Relaxed structures from a DFT study of Zr in place of Ga at the 180° domain wall on (21-30) in wurtzite GaN

They can include metastable forms and reference structures, such as a clean host or a free molecule. Learned potentials proposed many of the starting structures, and made any amorphous part.

The defect with the wall at one place (Ga107N108Zr, charge +1), relaxed in r2SCAN+rVV10:
216
Lattice="10.3488 0 0 0 8.4054 0 -0.0001 2.9988 28.1843" pbc="T T T"
N 2.785 0.243 0.392
N 7.959 0.242 0.392
Ga 4.76 0.259 0.398
Ga 9.934 0.259 0.398
N 0.197 2.028 0.741
Ga 2.172 2.011 0.743
N 5.371 2.029 0.743
Ga 7.346 2.011 0.743
N 2.78 5.656 1.441
Ga 4.759 5.66 1.45
N 7.954 5.656 1.441
Ga 9.933 5.66 1.447
Ga 2.15 7.441 1.744
Ga 7.325 7.441 1.744
N 0.212 7.449 1.758
N 5.386 7.45 1.76
Ga 4.736 2.648 2.445
Ga 9.91 2.648 2.442
N 2.795 2.65 2.454
N 7.969 2.65 2.454
N 0.209 4.439 2.797
Ga 2.151 4.445 2.786
N 5.383 4.44 2.801
Ga 7.325 4.445 2.787
N 2.79 8.05 3.487
Ga 4.736 8.054 3.489
N 7.964 8.05 3.487
Ga 9.911 8.053 3.486
N 0.204 1.445 3.832
Ga 2.151 1.442 3.83
N 5.378 1.446 3.837
Ga 7.325 1.442 3.831
N 2.791 5.046 4.527
Ga 4.737 5.047 4.526
N 7.964 5.046 4.529
Ga 9.911 5.047 4.519
N 0.203 6.846 4.869
Ga 2.153 6.847 4.862
N 5.378 6.847 4.873
Ga 7.327 6.847 4.863
N 2.79 2.045 5.568
Ga 4.738 2.044 5.561
N 7.964 2.045 5.568
Ga 9.912 2.043 5.554
N 0.204 3.843 5.901
Ga 2.152 3.845 5.9
N 5.377 3.844 5.914
Ga 7.324 3.845 5.902
N 2.789 7.448 6.605
Ga 4.738 7.448 6.598
N 7.964 7.447 6.606
Ga 9.912 7.447 6.591
N 0.203 0.841 6.946
Ga 2.151 0.842 6.941
Ga 7.324 0.842 6.942
N 5.376 0.843 6.955
N 2.79 4.447 7.641
Ga 4.737 4.447 7.634
N 7.962 4.446 7.644
Ga 9.909 4.447 7.613
N 0.202 6.241 7.983
Ga 2.151 6.245 7.978
N 5.375 6.247 7.993
Ga 7.322 6.246 7.979
N 2.786 1.444 8.686
Ga 4.736 1.444 8.676
N 7.962 1.443 8.686
Ga 9.91 1.44 8.662
N 0.201 3.245 9.002
Ga 2.151 3.246 9.009
N 5.374 3.245 9.031
Ga 7.32 3.243 9.012
N 2.786 6.845 9.723
Ga 4.735 6.847 9.714
N 7.961 6.845 9.726
Ga 9.907 6.839 9.698
N 0.201 8.633 10.05
Ga 2.151 8.643 10.055
N 5.372 8.648 10.073
Ga 7.318 8.644 10.055
Ga 4.735 3.854 10.747
Ga 9.902 3.861 10.694
N 7.956 3.845 10.764
N 2.789 3.856 10.752
N 0.194 5.647 11.116
N 5.373 5.649 11.114
Ga 7.318 5.65 11.103
Ga 2.148 5.652 11.103
N 2.789 9.238 11.803
Ga 4.736 9.238 11.8
Ga 9.9 9.218 11.755
N 7.954 9.251 11.806
N 0.23 2.616 12.043
Ga 2.192 2.635 12.104
Ga 7.277 2.637 12.113
N 5.342 2.649 12.154
N 2.786 6.259 12.84
Ga 4.734 6.257 12.835
Ga 9.901 6.303 12.822
N 7.956 6.244 12.851
Ga 7.313 8.047 13.189
N 0.193 8.084 13.198
Ga 2.146 8.055 13.192
N 5.372 8.051 13.201
Ga 4.715 3.246 13.895
N 7.892 3.246 13.886
Zr 9.955 3.249 13.893
N 2.733 3.252 13.888
N 5.349 5.047 14.237
Ga 2.194 5.093 14.254
Ga 7.28 5.074 14.25
N 0.237 5.165 14.262
N 2.794 8.634 14.935
Ga 4.733 8.642 14.946
N 7.964 8.643 14.93
Ga 9.899 8.607 14.969
N 0.214 1.97 15.343
Ga 2.225 2.015 15.292
N 5.323 2.038 15.26
Ga 7.292 2.008 15.262
N 2.787 5.669 15.97
Ga 4.761 5.684 15.969
N 7.956 5.655 15.952
Ga 9.928 5.709 16.007
Ga 2.176 7.437 16.322
Ga 7.341 7.431 16.311
N 0.198 7.456 16.338
N 5.373 7.453 16.308
N 2.259 2.648 17.11
N 7.404 2.634 17.085
Ga 5.425 2.661 17.116
Ga 0.296 2.65 17.176
N 4.834 4.436 17.445
N 9.999 4.421 17.444
Ga 2.862 4.422 17.466
Ga 8.016 4.402 17.453
N 2.247 8.06 18.15
N 7.422 8.052 18.139
Ga 0.271 8.067 18.187
Ga 5.441 8.06 18.165
Ga 2.884 9.839 18.48
N 4.816 9.849 18.468
Ga 8.042 9.839 18.461
N 9.982 9.848 18.491
Ga 0.286 5.05 19.168
N 7.406 5.047 19.153
N 2.227 5.052 19.16
Ga 5.465 5.05 19.164
Ga 2.874 6.847 19.511
N 4.816 6.841 19.505
Ga 8.046 6.845 19.505
N 9.989 6.839 19.51
N 7.408 10.45 20.19
Ga 0.286 10.454 20.231
N 2.233 10.452 20.199
Ga 5.463 10.455 20.213
N 4.82 3.848 20.538
Ga 8.046 3.842 20.55
N 9.994 3.848 20.543
Ga 2.873 3.845 20.554
N 2.232 7.447 21.236
Ga 5.46 7.447 21.247
N 7.407 7.445 21.231
Ga 0.285 7.445 21.253
Ga 2.87 9.247 21.59
N 4.819 9.247 21.579
Ga 8.042 9.246 21.585
N 9.992 9.244 21.587
Ga 0.283 4.446 22.284
N 2.231 4.447 22.273
Ga 5.457 4.445 22.28
N 7.405 4.445 22.27
Ga 2.87 6.246 22.627
N 4.818 6.245 22.618
Ga 8.043 6.245 22.625
N 9.991 6.244 22.622
Ga 0.281 9.847 23.327
N 2.23 9.848 23.315
Ga 5.455 9.848 23.322
N 7.404 9.848 23.311
Ga 2.871 3.244 23.659
N 4.818 3.244 23.655
Ga 8.045 3.243 23.657
N 9.992 3.243 23.657
N 7.404 6.843 24.349
Ga 0.283 6.847 24.357
N 2.23 6.844 24.351
Ga 5.457 6.847 24.355
Ga 2.872 8.641 24.698
N 4.818 8.644 24.698
Ga 8.046 8.641 24.695
N 9.992 8.643 24.701
Ga 0.282 3.844 25.397
N 2.225 3.85 25.384
Ga 5.457 3.844 25.396
N 7.399 3.849 25.383
Ga 2.872 5.641 25.741
N 4.813 5.639 25.731
Ga 8.046 5.641 25.74
N 9.987 5.639 25.732
N 2.221 9.245 26.427
N 7.396 9.245 26.425
Ga 0.283 9.254 26.441
Ga 5.458 9.254 26.44
Ga 2.849 11.035 26.735
N 4.828 11.039 26.744
Ga 8.023 11.034 26.734
N 10.002 11.039 26.744
Ga 0.261 6.278 27.442
N 2.237 6.261 27.444
Ga 5.436 6.278 27.442
N 7.411 6.26 27.443
Ga 2.849 8.031 27.786
N 4.824 8.047 27.793
Ga 8.022 8.03 27.785
N 9.997 8.046 27.792

The defect with the wall at one place (Ga107N108Zr, charge +1), relaxed in r2SCAN+rVV10:
216
Lattice="10.3488 0 0 0 8.4054 0 -0.0001 2.9988 28.1843" pbc="T T T"
N 2.785 0.243 0.392
N 7.959 0.243 0.392
Ga 4.76 0.259 0.398
Ga 9.934 0.259 0.398
N 0.197 2.029 0.741
Ga 2.173 2.011 0.742
N 5.371 2.029 0.742
Ga 7.347 2.011 0.742
N 2.781 5.657 1.441
Ga 4.76 5.661 1.45
N 7.954 5.657 1.441
Ga 9.933 5.661 1.448
Ga 2.151 7.441 1.744
Ga 7.325 7.441 1.745
N 0.212 7.45 1.758
N 5.387 7.45 1.76
Ga 4.736 2.649 2.444
Ga 9.911 2.649 2.442
N 2.795 2.65 2.453
N 7.97 2.65 2.454
N 0.209 4.44 2.797
Ga 2.152 4.446 2.786
N 5.383 4.44 2.801
Ga 7.325 4.446 2.787
N 2.791 8.051 3.487
Ga 4.737 8.054 3.489
N 7.965 8.051 3.487
Ga 9.911 8.054 3.486
N 0.204 1.446 3.832
Ga 2.152 1.442 3.83
N 5.378 1.447 3.836
Ga 7.325 1.443 3.83
N 2.791 5.047 4.527
Ga 4.737 5.048 4.526
N 7.965 5.047 4.529
Ga 9.911 5.048 4.519
N 0.204 6.847 4.869
Ga 2.154 6.848 4.862
N 5.378 6.848 4.873
Ga 7.327 6.848 4.864
N 2.791 2.046 5.567
Ga 4.739 2.045 5.56
N 7.965 2.046 5.568
Ga 9.913 2.044 5.554
N 0.204 3.844 5.902
Ga 2.153 3.846 5.9
N 5.377 3.845 5.914
Ga 7.324 3.846 5.902
N 2.79 7.449 6.605
Ga 4.738 7.449 6.598
N 7.964 7.449 6.607
Ga 9.912 7.448 6.592
N 0.203 0.842 6.946
Ga 2.152 0.843 6.94
Ga 7.324 0.843 6.941
N 5.376 0.844 6.954
N 2.791 4.447 7.641
Ga 4.738 4.448 7.635
N 7.962 4.448 7.645
Ga 9.909 4.449 7.614
N 0.202 6.242 7.983
Ga 2.152 6.246 7.978
N 5.375 6.247 7.993
Ga 7.322 6.247 7.98
N 2.787 1.446 8.684
Ga 4.736 1.445 8.675
N 7.963 1.445 8.686
Ga 9.91 1.443 8.661
N 0.201 3.247 9.003
Ga 2.151 3.247 9.01
N 5.375 3.246 9.032
Ga 7.32 3.245 9.014
N 2.786 6.845 9.723
Ga 4.736 6.848 9.714
N 7.961 6.846 9.726
Ga 9.908 6.841 9.698
N 0.201 8.635 10.048
Ga 2.151 8.644 10.052
N 5.373 8.649 10.071
Ga 7.318 8.646 10.054
Ga 4.736 3.856 10.748
Ga 9.901 3.865 10.695
N 7.956 3.847 10.767
N 2.789 3.857 10.752
N 0.193 5.651 11.117
Ga 2.148 5.653 11.103
N 5.373 5.651 11.116
Ga 7.318 5.652 11.104
N 2.789 9.239 11.799
Ga 4.736 9.238 11.796
Ga 9.899 9.219 11.752
N 7.955 9.253 11.803
N 0.23 2.619 12.044
Ga 2.195 2.636 12.107
Ga 7.28 2.639 12.12
N 5.342 2.647 12.154
N 2.786 6.26 12.842
Ga 4.736 6.255 12.84
Ga 9.902 6.302 12.827
N 7.956 6.249 12.854
N 0.193 8.088 13.195
Ga 2.147 8.059 13.189
N 5.373 8.054 13.197
Ga 7.315 8.056 13.19
N 2.727 3.242 13.892
Ga 4.715 3.246 13.891
N 7.895 3.242 13.89
Zr 9.958 3.244 13.894
N 5.342 5.049 14.242
Ga 2.192 5.088 14.247
Ga 7.278 5.073 14.242
N 0.228 5.162 14.264
N 2.793 8.637 14.93
Ga 4.736 8.635 14.939
N 7.962 8.653 14.93
Ga 9.902 8.6 14.966
Ga 2.195 2.015 15.327
N 5.35 2.04 15.281
Ga 7.281 2.023 15.316
N 0.239 1.97 15.378
N 2.8 5.648 15.989
N 7.966 5.639 15.971
Ga 4.737 5.655 16.005
Ga 9.9 5.68 16.044
N 0.193 7.44 16.327
Ga 2.175 7.437 16.307
N 5.365 7.441 16.297
Ga 7.338 7.434 16.296
N 2.79 2.663 17.013
Ga 4.762 2.679 17.014
N 7.959 2.652 16.996
Ga 9.935 2.666 17.071
N 5.375 4.447 17.347
N 0.197 4.442 17.352
Ga 2.177 4.433 17.356
Ga 7.345 4.426 17.351
N 7.413 8.039 18.129
N 2.242 8.05 18.137
Ga 5.437 8.06 18.15
Ga 0.27 8.068 18.172
Ga 2.858 9.815 18.508
N 4.833 9.832 18.486
Ga 8.012 9.806 18.506
N 9.989 9.826 18.52
N 7.422 5.05 19.179
Ga 0.27 5.06 19.215
N 2.245 5.054 19.183
Ga 5.442 5.058 19.204
Ga 2.875 6.84 19.503
N 4.812 6.846 19.5
Ga 8.047 6.836 19.5
N 9.986 6.846 19.507
Ga 0.288 10.452 20.223
N 2.229 10.454 20.203
Ga 5.46 10.451 20.206
N 7.4 10.452 20.202
Ga 2.873 3.845 20.546
N 4.814 3.839 20.542
Ga 8.046 3.843 20.545
N 9.989 3.839 20.548
N 2.232 7.448 21.23
N 7.407 7.447 21.228
Ga 5.461 7.451 21.246
Ga 0.286 7.451 21.253
Ga 2.872 9.244 21.594
N 4.818 9.248 21.581
Ga 8.044 9.244 21.593
N 9.992 9.246 21.591
Ga 0.285 4.444 22.289
N 2.231 4.444 22.272
Ga 5.459 4.444 22.284
N 7.405 4.443 22.27
Ga 2.869 6.245 22.622
N 4.818 6.244 22.614
Ga 8.042 6.244 22.621
N 9.992 6.243 22.618
Ga 0.281 9.847 23.329
N 2.23 9.849 23.316
Ga 5.455 9.848 23.323
N 7.404 9.848 23.315
Ga 2.871 3.244 23.659
N 4.818 3.244 23.656
Ga 8.045 3.243 23.658
N 9.992 3.243 23.659
N 2.23 6.843 24.348
N 7.405 6.843 24.347
Ga 0.283 6.847 24.355
Ga 5.457 6.847 24.352
Ga 2.872 8.64 24.698
N 4.818 8.643 24.698
Ga 8.046 8.64 24.697
N 9.992 8.643 24.702
Ga 0.283 3.844 25.399
N 2.225 3.85 25.385
Ga 5.457 3.844 25.397
N 7.399 3.849 25.384
Ga 2.872 5.641 25.74
N 4.813 5.64 25.73
Ga 8.046 5.641 25.739
N 9.987 5.639 25.731
N 2.221 9.245 26.427
N 7.396 9.245 26.426
Ga 0.283 9.254 26.442
Ga 5.458 9.254 26.44
Ga 2.849 11.034 26.735
N 4.828 11.039 26.744
Ga 8.023 11.034 26.735
N 10.002 11.038 26.744
Ga 0.262 6.278 27.441
N 2.237 6.261 27.442
Ga 5.436 6.278 27.441
N 7.411 6.261 27.442
Ga 2.849 8.031 27.786
N 4.824 8.047 27.793
Ga 8.022 8.03 27.786
N 9.997 8.046 27.793
